Relaxed surfaces of Pd3Se (Cmcm)

Miller indices refer to the conventional cell with roughly a = 7.8 Å, b = 5.7 Å, c = 6.1 Å. A slab's termination, or an adsorbate's site, needn't be the most stable one. Unless it was free, the lattice is the bulk crystal's, which may come from another functional.

A (112) slab (24 Pd and 8 Se atoms), relaxed in r2SCAN:
32
Lattice="4.7518 0 0 -1.8142 10.963 0 0 0 23.873" pbc="T T F"
Se 1.108 1.031 7.445
Se 3.396 4.917 7.5
Pd 3.45 0.466 7.921
Pd 1.047 5.638 7.984
Pd -0.002 2.993 8.249
Pd 1.096 8.511 8.197
Pd 3.513 6.946 8.759
Pd -0.804 10.28 9.125
Pd 2.451 3.934 9.658
Se 2.419 8.647 10.152
Pd 0.114 5.277 10.541
Pd 1.503 10.883 10.558
Pd -0.098 2.508 10.929
Pd 0.078 8.176 10.882
Se 2.271 1.974 11.175
Pd 2.472 6.602 11.563
Pd 0.811 0.207 12.31
Se 1.012 4.836 12.698
Pd 3.381 4.301 12.943
Pd 1.391 9.596 12.991
Pd 3.169 1.532 13.332
Pd -0.034 6.89 13.315
Se -0.95 9.125 13.721
Pd 0.832 2.875 14.215
Pd 2.273 7.492 14.748
Pd 2.708 10.827 15.114
Pd 3.285 3.817 15.624
Pd 0.373 9.261 15.676
Pd 2.236 1.172 15.889
Pd -0.167 6.343 15.952
Se -0.113 1.892 16.373
Se 2.175 5.778 16.428

A (112) slab with H added as an adsorbate (1 H, 48 Pd and 16 Se atoms), relaxed in r2SCAN with the first 32 atoms held:
65
Lattice="9.5037 0 0 -1.8142 10.963 0 0 0 23.873" pbc="T T F"
Se 1.108 1.031 6.195
Se 5.86 1.031 6.195
Se 3.396 4.917 6.25
Se 8.148 4.917 6.25
Pd 3.45 0.466 6.671
Pd 8.202 0.466 6.671
Pd 1.047 5.638 6.734
Pd 5.799 5.638 6.734
Pd 1.096 8.511 6.947
Pd 5.848 8.511 6.947
Pd -0.002 2.993 6.999
Pd 4.75 2.993 6.999
Pd 3.513 6.946 7.509
Pd 8.265 6.946 7.509
Pd -0.804 10.28 7.875
Pd 3.948 10.28 7.875
Pd 2.451 3.934 8.408
Pd 7.203 3.934 8.408
Se 2.419 8.647 8.902
Se 7.171 8.647 8.902
Pd 0.114 5.277 9.291
Pd 4.865 5.277 9.291
Pd 1.503 10.883 9.308
Pd 6.255 10.883 9.308
Pd 0.078 8.176 9.632
Pd 4.829 8.176 9.632
Pd -0.098 2.508 9.679
Pd 4.654 2.508 9.679
Se 2.271 1.974 9.925
Se 7.023 1.974 9.925
Pd 2.472 6.602 10.313
Pd 7.224 6.602 10.313
Pd 5.525 0.244 11.094
Pd 0.77 0.258 11.121
Se 1.057 4.835 11.425
Se 5.819 4.851 11.432
Pd 8.171 4.33 11.719
Pd 3.432 4.355 11.695
Pd 1.21 9.694 11.843
Pd 5.959 9.668 11.82
Pd -0.005 6.884 12.033
Pd 4.736 6.896 12.038
Pd 7.941 1.545 12.134
Pd 3.247 1.584 12.109
Se -1.178 9.039 12.285
Se 3.563 9.026 12.262
Pd 0.807 2.846 12.89
Pd 5.583 2.91 12.971
Pd 7.057 7.25 13.547
Pd 2.289 7.28 13.573
Pd 1.814 0.487 14.162
Pd 6.567 0.554 14.325
Pd 7.871 3.528 14.326
Pd 3.033 3.575 14.275
Pd 7.108 9.98 14.317
Pd 4.772 8.6 14.368
Pd 0.004 8.652 14.355
Pd 2.378 10.001 14.367
Se 9.038 1.408 14.532
Se 4.215 1.467 14.501
Pd 4.647 5.845 14.569
Pd -0.108 5.893 14.585
H 4.086 10.032 15.109
Se 6.986 5.541 15.251
Se 2.224 5.577 15.279

A (112) slab (48 Pd and 16 Se atoms), relaxed in r2SCAN with the first 32 atoms held:
64
Lattice="9.5037 0 0 -1.8142 10.963 0 0 0 23.873" pbc="T T F"
Se 1.108 1.031 6.195
Se 5.86 1.031 6.195
Se 3.396 4.917 6.25
Se 8.148 4.917 6.25
Pd 3.45 0.466 6.671
Pd 8.202 0.466 6.671
Pd 1.047 5.638 6.734
Pd 5.799 5.638 6.734
Pd 1.096 8.511 6.947
Pd 5.848 8.511 6.947
Pd -0.002 2.993 6.999
Pd 4.75 2.993 6.999
Pd 3.513 6.946 7.509
Pd 8.265 6.946 7.509
Pd -0.804 10.28 7.875
Pd 3.948 10.28 7.875
Pd 2.451 3.934 8.408
Pd 7.203 3.934 8.408
Se 2.419 8.647 8.902
Se 7.171 8.647 8.902
Pd 0.114 5.277 9.291
Pd 4.865 5.277 9.291
Pd 1.503 10.883 9.308
Pd 6.255 10.883 9.308
Pd 0.078 8.176 9.632
Pd 4.829 8.176 9.632
Pd -0.098 2.508 9.679
Pd 4.654 2.508 9.679
Se 2.271 1.974 9.925
Se 7.023 1.974 9.925
Pd 2.472 6.602 10.313
Pd 7.224 6.602 10.313
Pd 0.773 0.256 11.11
Pd 5.525 0.257 11.11
Se 1.048 4.872 11.439
Se 5.8 4.872 11.438
Pd 3.415 4.347 11.703
Pd 8.166 4.346 11.7
Pd 1.194 9.686 11.832
Pd 5.946 9.686 11.832
Pd -0.04 6.91 12.047
Pd 4.713 6.91 12.048
Pd 3.229 1.573 12.115
Pd 7.981 1.573 12.115
Se -1.196 9.065 12.318
Se 3.556 9.066 12.318
Pd 0.832 2.896 12.913
Pd 5.585 2.896 12.913
Pd 2.254 7.301 13.578
Pd 7.006 7.301 13.58
Pd 1.781 0.514 14.178
Pd 6.533 0.514 14.175
Pd 3.095 3.563 14.303
Pd 7.849 3.563 14.302
Pd -0.041 8.666 14.391
Pd 4.71 8.666 14.391
Pd 2.315 9.997 14.355
Pd 7.066 9.998 14.354
Se 4.253 1.431 14.499
Se 9.005 1.431 14.5
Pd -0.152 5.924 14.601
Pd 4.599 5.923 14.6
Se 2.187 5.554 15.251
Se 6.941 5.554 15.252

A (112) slab with O added as an adsorbate (1 O, 48 Pd and 16 Se atoms), relaxed in r2SCAN with the first 32 atoms held:
65
Lattice="9.5037 0 0 -1.8142 10.963 0 0 0 23.873" pbc="T T F"
Se 1.108 1.031 6.195
Se 5.86 1.031 6.195
Se 3.396 4.917 6.25
Se 8.148 4.917 6.25
Pd 3.45 0.466 6.671
Pd 8.202 0.466 6.671
Pd 1.047 5.638 6.734
Pd 5.799 5.638 6.734
Pd 1.096 8.511 6.947
Pd 5.848 8.511 6.947
Pd -0.002 2.993 6.999
Pd 4.75 2.993 6.999
Pd 3.513 6.946 7.509
Pd 8.265 6.946 7.509
Pd -0.804 10.28 7.875
Pd 3.948 10.28 7.875
Pd 2.451 3.934 8.408
Pd 7.203 3.934 8.408
Se 2.419 8.647 8.902
Se 7.171 8.647 8.902
Pd 0.114 5.277 9.291
Pd 4.865 5.277 9.291
Pd 1.503 10.883 9.308
Pd 6.255 10.883 9.308
Pd 0.078 8.176 9.632
Pd 4.829 8.176 9.632
Pd -0.098 2.508 9.679
Pd 4.654 2.508 9.679
Se 2.271 1.974 9.925
Se 7.023 1.974 9.925
Pd 2.472 6.602 10.313
Pd 7.224 6.602 10.313
Pd 0.835 0.136 10.915
Pd 5.57 0.183 11.069
Se 1.028 4.751 11.427
Se 5.795 4.907 11.452
Pd 3.42 4.324 11.687
Pd 1.372 9.645 11.845
Pd 6.056 9.629 11.799
Pd 8.15 4.338 11.872
Pd 8.124 1.539 12.017
Pd 0.063 6.847 12.024
Pd 3.008 1.547 12.115
Pd 4.751 6.974 12.074
Se -1.038 9.011 12.217
Pd 5.54 2.601 12.616
Se 3.691 9.168 12.575
Pd 0.787 3.109 13.339
Pd 2.359 7.282 13.509
Pd 7.155 7.396 13.535
Pd 7.662 10.638 13.806
Pd 4.578 0.216 13.969
Pd 3.414 3.521 14.301
Pd 7.186 0.8 14.43
Pd 0.25 8.774 14.356
Pd 5.125 9.021 14.436
Pd 7.581 3.543 14.471
Pd -0.04 5.79 14.52
Pd 2.097 1.036 14.641
Pd 4.737 6.074 14.64
Se 5.42 2.335 15.09
O 1.252 10.324 15.093
Se -0.162 1.783 15.197
Se 2.345 5.501 15.153
Se 7.1 5.766 15.293

A (112) slab with O added as an adsorbate (1 O, 48 Pd and 16 Se atoms), relaxed in r2SCAN with the first 32 atoms held:
65
Lattice="9.5037 0 0 -1.8142 10.963 0 0 0 23.873" pbc="T T F"
Se 1.108 1.031 6.195
Se 5.86 1.031 6.195
Se 3.396 4.917 6.25
Se 8.148 4.917 6.25
Pd 3.45 0.466 6.671
Pd 8.202 0.466 6.671
Pd 1.047 5.638 6.734
Pd 5.799 5.638 6.734
Pd 1.096 8.511 6.947
Pd 5.848 8.511 6.947
Pd -0.002 2.993 6.999
Pd 4.75 2.993 6.999
Pd 3.513 6.946 7.509
Pd 8.265 6.946 7.509
Pd -0.804 10.28 7.875
Pd 3.948 10.28 7.875
Pd 2.451 3.934 8.408
Pd 7.203 3.934 8.408
Se 2.419 8.647 8.902
Se 7.171 8.647 8.902
Pd 0.114 5.277 9.291
Pd 4.865 5.277 9.291
Pd 1.503 10.883 9.308
Pd 6.255 10.883 9.308
Pd 0.078 8.176 9.632
Pd 4.829 8.176 9.632
Pd -0.098 2.508 9.679
Pd 4.654 2.508 9.679
Se 2.271 1.974 9.925
Se 7.023 1.974 9.925
Pd 2.472 6.602 10.313
Pd 7.224 6.602 10.313
Pd 5.558 0.227 11.029
Pd 0.83 0.208 11.065
Se 1.055 4.855 11.428
Se 5.802 4.887 11.429
Pd 3.413 4.332 11.754
Pd 8.172 4.356 11.766
Pd 5.98 9.673 11.838
Pd 1.261 9.653 11.95
Pd 4.661 6.901 12.04
Pd 3.266 1.534 12.073
Pd 8.029 1.535 12.085
Pd 0.017 6.907 12.051
Se -1.194 9.033 12.29
Se 3.627 9.089 12.312
Pd 5.636 2.858 12.818
Pd 0.851 2.87 12.895
Pd 6.996 7.202 13.542
Pd 2.354 7.248 13.741
Pd 1.808 0.496 14.144
Pd 6.656 0.517 14.233
Pd 3.122 3.395 14.326
Pd 7.809 3.454 14.345
Se 4.376 1.344 14.368
Pd -0.044 8.595 14.376
Pd 4.722 8.657 14.376
Pd 7.109 9.929 14.386
Se 9.044 1.369 14.477
Pd -0.207 5.766 14.52
Pd 4.598 5.784 14.547
Pd 2.335 10 14.756
Se 2.116 5.304 15.196
Se 6.904 5.483 15.25
O 1.61 8.254 15.401

A (112) slab with O added as an adsorbate (1 O, 48 Pd and 16 Se atoms), relaxed in r2SCAN with the first 32 atoms held:
65
Lattice="9.5037 0 0 -1.8142 10.963 0 0 0 23.873" pbc="T T F"
Se 1.108 1.031 6.195
Se 5.86 1.031 6.195
Se 3.396 4.917 6.25
Se 8.148 4.917 6.25
Pd 3.45 0.466 6.671
Pd 8.202 0.466 6.671
Pd 1.047 5.638 6.734
Pd 5.799 5.638 6.734
Pd 1.096 8.511 6.947
Pd 5.848 8.511 6.947
Pd -0.002 2.993 6.999
Pd 4.75 2.993 6.999
Pd 3.513 6.946 7.509
Pd 8.265 6.946 7.509
Pd -0.804 10.28 7.875
Pd 3.948 10.28 7.875
Pd 2.451 3.934 8.408
Pd 7.203 3.934 8.408
Se 2.419 8.647 8.902
Se 7.171 8.647 8.902
Pd 0.114 5.277 9.291
Pd 4.865 5.277 9.291
Pd 1.503 10.883 9.308
Pd 6.255 10.883 9.308
Pd 0.078 8.176 9.632
Pd 4.829 8.176 9.632
Pd -0.098 2.508 9.679
Pd 4.654 2.508 9.679
Se 2.271 1.974 9.925
Se 7.023 1.974 9.925
Pd 2.472 6.602 10.313
Pd 7.224 6.602 10.313
Pd 0.821 0.179 11.029
Pd 5.561 0.202 11.048
Se 1.011 4.834 11.445
Se 5.751 4.87 11.459
Pd 3.372 4.243 11.648
Pd 8.124 4.318 11.713
Pd 1.401 9.6 11.74
Pd 6.126 9.61 11.749
Pd 7.964 1.536 12.049
Pd 3.135 1.457 12.106
Pd -0.003 6.896 12.056
Pd 4.656 6.897 12.073
Se -0.95 9.116 12.472
Se 3.782 9.185 12.523
Pd 5.513 2.737 12.858
Pd 0.843 2.879 12.953
Pd 7.028 7.426 13.401
Pd 2.27 7.514 13.527
Pd 7.521 10.888 13.832
Pd 2.834 10.771 14.014
Pd 3.312 3.828 14.336
Pd 8.069 3.867 14.396
Pd 5.241 9.24 14.42
Pd 0.399 9.32 14.417
Pd 7.021 1.198 14.592
Pd 2.216 1.247 14.713
Pd -0.155 6.381 14.707
Pd 4.583 6.389 14.724
Se -0.097 1.945 15.119
Se 2.181 5.788 15.208
Se 6.936 5.837 15.194
Se 5.093 2.499 15.283
O 4.073 1.04 15.606

A (112) slab (48 Pd and 16 Se atoms), relaxed in r2SCAN with the first 32 atoms held:
64
Lattice="9.5037 0 0 -1.8142 10.963 0 0 0 23.873" pbc="T T F"
Se 1.108 1.031 6.195
Se 5.86 1.031 6.195
Se 3.396 4.917 6.25
Se 8.148 4.917 6.25
Pd 3.45 0.466 6.671
Pd 8.202 0.466 6.671
Pd 1.047 5.638 6.734
Pd 5.799 5.638 6.734
Pd 1.096 8.511 6.947
Pd 5.848 8.511 6.947
Pd -0.002 2.993 6.999
Pd 4.75 2.993 6.999
Pd 3.513 6.946 7.509
Pd 8.265 6.946 7.509
Pd -0.804 10.28 7.875
Pd 3.948 10.28 7.875
Pd 2.451 3.934 8.408
Pd 7.203 3.934 8.408
Se 2.419 8.647 8.902
Se 7.171 8.647 8.902
Pd 0.114 5.277 9.291
Pd 4.865 5.277 9.291
Pd 1.503 10.883 9.308
Pd 6.255 10.883 9.308
Pd 0.078 8.176 9.632
Pd 4.829 8.176 9.632
Pd -0.098 2.508 9.679
Pd 4.654 2.508 9.679
Se 2.271 1.974 9.925
Se 7.023 1.974 9.925
Pd 2.472 6.602 10.313
Pd 7.224 6.602 10.313
Pd 0.812 0.207 11.056
Pd 5.565 0.209 11.056
Se 1.015 4.844 11.449
Se 5.767 4.844 11.449
Pd 3.384 4.302 11.692
Pd 8.136 4.302 11.689
Pd 1.392 9.597 11.74
Pd 6.146 9.596 11.741
Pd 3.17 1.536 12.08
Pd 7.926 1.537 12.08
Pd -0.036 6.895 12.065
Pd 4.714 6.894 12.062
Se -0.953 9.129 12.475
Se 3.801 9.13 12.472
Pd 0.838 2.888 12.966
Pd 5.586 2.883 12.962
Pd 2.271 7.494 13.498
Pd 7.022 7.487 13.494
Pd 2.713 10.84 13.858
Pd 7.467 10.842 13.858
Pd 3.296 3.826 14.375
Pd 8.042 3.827 14.371
Pd 0.382 9.273 14.423
Pd 5.135 9.27 14.422
Pd 2.243 1.185 14.64
Pd 6.995 1.185 14.639
Pd -0.169 6.345 14.701
Pd 4.585 6.348 14.701
Se -0.105 1.903 15.125
Se 4.65 1.901 15.123
Se 2.172 5.781 15.179
Se 6.925 5.78 15.184

A (112) slab with S added as an adsorbate (48 Pd, 1 S and 16 Se atoms), relaxed in r2SCAN with the first 32 atoms held:
65
Lattice="9.5037 0 0 -1.8142 10.963 0 0 0 23.873" pbc="T T F"
Se 1.108 1.031 6.195
Se 5.86 1.031 6.195
Se 3.396 4.917 6.25
Se 8.148 4.917 6.25
Pd 3.45 0.466 6.671
Pd 8.202 0.466 6.671
Pd 1.047 5.638 6.734
Pd 5.799 5.638 6.734
Pd 1.096 8.511 6.947
Pd 5.848 8.511 6.947
Pd -0.002 2.993 6.999
Pd 4.75 2.993 6.999
Pd 3.513 6.946 7.509
Pd 8.265 6.946 7.509
Pd -0.804 10.28 7.875
Pd 3.948 10.28 7.875
Pd 2.451 3.934 8.408
Pd 7.203 3.934 8.408
Se 2.419 8.647 8.902
Se 7.171 8.647 8.902
Pd 0.114 5.277 9.291
Pd 4.865 5.277 9.291
Pd 1.503 10.883 9.308
Pd 6.255 10.883 9.308
Pd 0.078 8.176 9.632
Pd 4.829 8.176 9.632
Pd -0.098 2.508 9.679
Pd 4.654 2.508 9.679
Se 2.271 1.974 9.925
Se 7.023 1.974 9.925
Pd 2.472 6.602 10.313
Pd 7.224 6.602 10.313
Pd 5.551 0.173 10.995
Pd 0.804 0.272 11.083
Se 1.078 4.818 11.413
Se 5.797 4.905 11.456
Pd 8.157 4.287 11.587
Pd 3.428 4.297 11.681
Pd 1.342 9.646 11.858
Pd 6.075 9.613 11.852
Pd 4.703 6.953 12.049
Pd 3.254 1.52 12.119
Pd 7.962 1.53 12.119
Pd -0.02 6.816 12.061
Se -1.043 9.023 12.089
Se 3.723 9.214 12.6
Pd 5.62 2.842 12.854
Pd 0.826 2.872 12.874
Pd 2.286 7.325 13.414
Pd 7.084 7.337 13.416
Pd 6.531 0.058 14.02
Pd 7.916 3.681 14.19
Pd 3.193 3.598 14.311
Pd 7.515 9.921 14.287
Pd 0.844 5.19 14.432
Pd 5.541 5.281 14.38
Pd 1.834 0.902 14.457
Se 4.383 1.419 14.482
Se 8.809 1.399 14.479
Pd 4.703 8.108 14.62
Pd 2.045 9.927 14.571
Pd -0.037 7.78 14.822
Se 3.261 5.906 15.123
Se 7.96 5.856 15.174
S -0.021 9.869 15.636
